Relaxed structures: P4mm BaTiO3(100) on Cmc21 Cs2S3(010)

4 cells of BaTiO3(100) on 1 of Cs2S3(010), with [010] along [100]; the film is strained by −1.1% and −3.5% in the plane and +4.1% along its normal. The learned potential PET-MAD placed the film on the substrate, for up to three pairs of terminations. DFT then relaxed up to 6 Å on each side of the interface, with the rest of the substrate held and the rest of the film rigid, and the same atoms of each slab alone.

The strained slab of P4mm BaTiO3(100) alone (20 Ba, 60 O and 20 Ti atoms), relaxed in r2SCAN+rVV10:
100
Lattice="7.6703 0 0 0 7.9851 0 0 0 32" pbc="T T F"
O 1.892 0.857 6.919
O 5.727 0.857 6.919
O 3.809 2.831 6.853
O 7.645 2.831 6.853
O 1.892 4.85 6.919
O 5.727 4.85 6.919
O 3.81 6.824 6.854
O 7.645 6.824 6.854
Ti 1.889 2.645 7.009
Ti 5.724 2.645 7.009
Ti 1.889 6.637 7.01
Ti 5.724 6.637 7.009
Ba 3.808 0.716 8.84
Ba 7.643 0.716 8.84
Ba 3.807 4.709 8.84
Ba 7.643 4.709 8.84
O 1.891 2.752 8.911
O 5.726 2.752 8.911
O 1.891 6.744 8.911
O 5.726 6.744 8.911
O 1.89 0.801 10.945
O 5.726 0.801 10.945
O 3.808 2.785 10.939
O 7.643 2.785 10.938
O 1.89 4.793 10.945
O 5.726 4.793 10.945
O 3.808 6.778 10.939
O 7.643 6.778 10.939
Ti 1.889 2.651 10.955
Ti 5.724 2.651 10.955
Ti 1.889 6.643 10.955
Ti 5.724 6.643 10.955
Ba 3.808 0.709 12.952
Ba 7.643 0.709 12.952
O 1.89 2.747 12.951
O 5.725 2.747 12.951
Ba 3.808 4.701 12.952
Ba 7.643 4.701 12.952
O 1.89 6.74 12.951
O 5.725 6.74 12.951
O 1.889 0.82 15.021
O 5.725 0.82 15.021
Ti 1.89 2.642 15.023
Ti 5.725 2.642 15.023
O 3.807 2.807 15.021
O 7.642 2.807 15.021
O 1.889 4.813 15.021
O 5.725 4.813 15.021
Ti 1.89 6.634 15.023
Ti 5.725 6.634 15.023
O 3.807 6.8 15.021
O 7.642 6.8 15.021
Ba 3.808 0.709 17.09
Ba 7.643 0.709 17.09
O 1.89 2.747 17.089
O 5.725 2.747 17.089
Ba 3.808 4.701 17.09
Ba 7.643 4.701 17.09
O 1.89 6.74 17.089
O 5.725 6.74 17.089
O 1.889 0.82 19.16
O 5.725 0.82 19.16
Ti 1.89 2.642 19.161
Ti 5.725 2.642 19.161
O 3.807 2.807 19.16
O 7.642 2.807 19.16
O 1.889 4.813 19.16
O 5.725 4.813 19.16
Ti 1.89 6.634 19.161
Ti 5.725 6.634 19.161
O 3.807 6.8 19.16
O 7.642 6.8 19.16
Ba 3.807 0.715 21.156
Ba 7.642 0.715 21.156
O 1.89 2.748 21.159
O 5.726 2.748 21.159
Ba 3.807 4.707 21.156
Ba 7.642 4.707 21.156
O 1.89 6.74 21.159
O 5.726 6.74 21.159
O 1.89 0.771 23.239
O 5.726 0.771 23.239
Ti 1.885 2.685 23.239
Ti 5.72 2.685 23.239
O 3.808 2.768 23.213
O 7.643 2.768 23.213
O 1.89 4.764 23.239
O 5.726 4.764 23.239
Ti 1.885 6.677 23.239
Ti 5.72 6.677 23.239
O 3.808 6.76 23.213
O 7.643 6.76 23.213
Ba 3.807 0.717 25.148
Ba 7.643 0.717 25.148
Ba 3.807 4.71 25.148
Ba 7.643 4.71 25.148
O 1.889 2.745 25.161
O 5.725 2.745 25.161
O 1.889 6.738 25.161
O 5.725 6.738 25.161

The interface (20 Ba, 16 Cs, 60 O, 24 S and 20 Ti atoms), relaxed in r2SCAN+rVV10:
140
Lattice="7.6703 0 0 0 7.9851 0 0 0 56" pbc="T T F"
Cs 7.667 0.148 7.404
Cs 3.835 5.561 7.593
S 2.157 2.639 8.323
S 5.506 2.642 8.336
S 3.83 1.474 8.747
S 7.662 5.481 9.676
S 1.686 6.635 10.114
S 5.971 6.634 10.12
Cs 0.005 1.77 10.899
Cs 3.834 3.892 11.229
Cs 3.835 7.94 12.722
Cs 0 5.717 13.094
S 1.674 2.646 13.809
S 5.996 2.646 13.809
S 0 1.493 14.26
S 3.835 5.485 15.181
S 2.161 6.638 15.632
S 5.509 6.638 15.632
Cs 3.835 1.725 16.347
Cs 0 3.948 16.719
Cs 0 7.94 18.198
Cs 3.835 5.717 18.571
S 2.161 2.646 19.286
S 5.509 2.646 19.286
S 3.835 1.493 19.736
S 0 5.485 20.657
S 1.674 6.638 21.108
S 5.996 6.638 21.108
Cs 0 1.725 21.823
Cs 3.835 3.948 22.196
Cs 3.838 7.815 23.937
Cs 0.003 5.919 24.115
S 1.687 2.672 24.681
S 5.989 2.674 24.681
S 0.002 1.54 25.191
S 3.84 5.747 26.721
S 2.117 6.903 26.973
S 5.564 6.902 26.972
Cs 3.841 2.103 27.279
Cs 0.007 4.049 27.375
O 3.845 3.191 30.195
O 0.01 3.26 30.183
Ba 1.978 5.299 30.237
Ba 5.712 5.299 30.237
Ba 1.9 1.15 30.294
Ba 5.791 1.151 30.294
O 0.01 7.21 30.32
O 3.845 7.276 30.334
Ti 0.01 3.214 32.149
Ti 3.845 3.189 32.147
O 0.01 1.274 32.179
O 3.845 1.268 32.213
O 1.928 3.256 32.169
O 5.763 3.256 32.169
O 0.01 5.24 32.196
O 3.845 5.246 32.174
Ti 0.01 7.162 32.221
Ti 3.845 7.197 32.232
O 1.926 7.243 32.251
O 5.764 7.243 32.251
O 0.01 3.245 34.248
Ba 1.923 1.231 34.266
Ba 5.768 1.231 34.266
O 3.845 3.246 34.253
Ba 1.931 5.194 34.265
Ba 5.76 5.194 34.265
O 0.01 7.236 34.272
O 3.845 7.236 34.273
O 0.01 1.318 36.268
O 3.845 1.318 36.268
Ti 0.011 3.139 36.269
Ti 3.846 3.139 36.269
O 1.928 3.305 36.268
O 5.763 3.305 36.268
O 0.01 5.31 36.268
O 3.845 5.31 36.268
Ti 0.011 7.132 36.269
Ti 3.846 7.132 36.269
O 1.928 7.297 36.268
O 5.763 7.297 36.268
Ba 1.928 1.206 38.337
Ba 5.763 1.206 38.337
O 0.011 3.244 38.336
O 3.846 3.244 38.336
Ba 1.928 5.198 38.337
Ba 5.763 5.198 38.337
O 0.011 7.237 38.336
O 3.846 7.237 38.336
O 0.01 1.318 40.406
O 3.845 1.318 40.406
Ti 0.011 3.139 40.408
Ti 3.846 3.139 40.408
O 1.928 3.305 40.406
O 5.763 3.305 40.406
O 0.01 5.31 40.406
O 3.845 5.31 40.406
Ti 0.011 7.132 40.408
Ti 3.846 7.132 40.408
O 1.928 7.297 40.406
O 5.763 7.297 40.406
Ba 1.928 1.206 42.475
Ba 5.763 1.206 42.475
O 0.011 3.244 42.474
O 3.846 3.244 42.474
Ba 1.928 5.198 42.475
Ba 5.763 5.198 42.475
O 0.011 7.237 42.474
O 3.846 7.237 42.474
O 0.013 1.306 44.482
O 3.849 1.306 44.482
Ti 0.004 3.144 44.468
Ti 3.839 3.144 44.468
O 1.932 3.294 44.49
O 5.767 3.294 44.49
O 0.013 5.299 44.482
O 3.849 5.299 44.482
Ti 0.004 7.136 44.468
Ti 3.839 7.136 44.468
O 1.932 7.286 44.49
O 5.767 7.286 44.49
O 0.012 3.25 46.51
O 3.848 3.25 46.51
O 0.012 7.242 46.51
O 3.848 7.242 46.51
Ba 1.929 1.209 46.578
Ba 5.764 1.209 46.578
Ba 1.929 5.202 46.578
Ba 5.764 5.202 46.578
Ti 0.008 3.14 48.417
Ti 3.844 3.14 48.417
Ti 0.008 7.132 48.417
Ti 3.844 7.132 48.417
O 0.015 1.355 48.515
O 3.85 1.355 48.515
O 0.015 5.348 48.515
O 3.85 5.348 48.515
O 1.937 3.328 48.587
O 5.772 3.328 48.587
O 1.937 7.32 48.587
O 5.772 7.32 48.587

The strained slab of P4mm BaTiO3(100) alone (20 Ba, 60 O and 20 Ti atoms), relaxed in r2SCAN+rVV10:
100
Lattice="7.6703 0 0 0 7.9851 0 0 0 32" pbc="T T F"
O 0.012 3.244 6.835
O 3.848 3.244 6.835
O 0.012 7.237 6.835
O 3.847 7.236 6.835
Ba 1.931 1.227 6.853
Ba 5.766 1.227 6.853
Ba 1.931 5.219 6.853
Ba 5.765 5.219 6.853
O 0.012 1.261 8.765
O 3.848 1.261 8.764
Ti 0.014 3.204 8.761
Ti 3.85 3.204 8.761
O 1.93 3.255 8.785
O 5.765 3.256 8.785
O 0.012 5.254 8.764
O 3.848 5.254 8.764
Ti 0.015 7.196 8.761
O 1.93 7.248 8.786
Ti 3.85 7.196 8.761
O 5.765 7.247 8.785
Ba 1.931 1.221 10.841
Ba 5.766 1.221 10.841
O 0.013 3.248 10.832
O 3.848 3.247 10.832
Ba 1.931 5.214 10.841
Ba 5.766 5.214 10.841
O 0.012 7.24 10.832
O 3.848 7.24 10.832
O 0.013 1.322 12.841
O 3.848 1.322 12.841
Ti 0.013 3.143 12.842
Ti 3.848 3.143 12.842
O 1.93 3.309 12.841
O 5.765 3.309 12.841
O 0.013 5.314 12.841
O 3.848 5.314 12.841
Ti 0.013 7.136 12.842
Ti 3.848 7.136 12.842
O 1.93 7.301 12.841
O 5.765 7.301 12.841
Ba 1.931 1.21 14.91
Ba 5.766 1.21 14.91
O 0.013 3.248 14.909
O 3.848 3.248 14.909
Ba 1.931 5.202 14.91
Ba 5.766 5.202 14.91
O 0.013 7.241 14.909
O 3.848 7.241 14.909
O 0.013 1.322 16.979
O 3.848 1.322 16.979
Ti 0.013 3.143 16.981
Ti 3.848 3.143 16.981
O 1.93 3.309 16.979
O 5.765 3.309 16.979
O 0.013 5.314 16.979
O 3.848 5.314 16.979
Ti 0.013 7.136 16.981
Ti 3.848 7.136 16.981
O 1.93 7.301 16.979
O 5.765 7.301 16.979
Ba 1.931 1.21 19.048
Ba 5.766 1.21 19.048
O 0.013 3.248 19.047
O 3.848 3.248 19.047
Ba 1.931 5.202 19.048
Ba 5.766 5.202 19.048
O 0.013 7.241 19.047
O 3.848 7.241 19.047
Ti 0.006 3.148 21.04
Ti 3.841 3.148 21.04
Ti 0.006 7.14 21.04
Ti 3.841 7.14 21.04
O 0.016 1.31 21.055
O 3.851 1.31 21.055
O 1.935 3.298 21.064
O 5.77 3.298 21.064
O 0.016 5.303 21.055
O 3.851 5.303 21.055
O 1.935 7.29 21.064
O 5.77 7.29 21.064
O 0.015 3.253 23.083
O 3.85 3.253 23.083
O 0.015 7.246 23.083
O 3.85 7.246 23.083
Ba 1.931 1.213 23.151
Ba 5.766 1.213 23.151
Ba 1.931 5.206 23.151
Ba 5.766 5.206 23.151
Ti 0.011 3.144 24.99
Ti 3.846 3.144 24.99
Ti 0.011 7.136 24.99
Ti 3.846 7.136 24.99
O 0.018 1.359 25.088
O 3.853 1.359 25.088
O 0.018 5.351 25.088
O 3.853 5.351 25.088
O 1.939 3.332 25.16
O 5.774 3.332 25.16
O 1.939 7.324 25.16
O 5.774 7.324 25.16
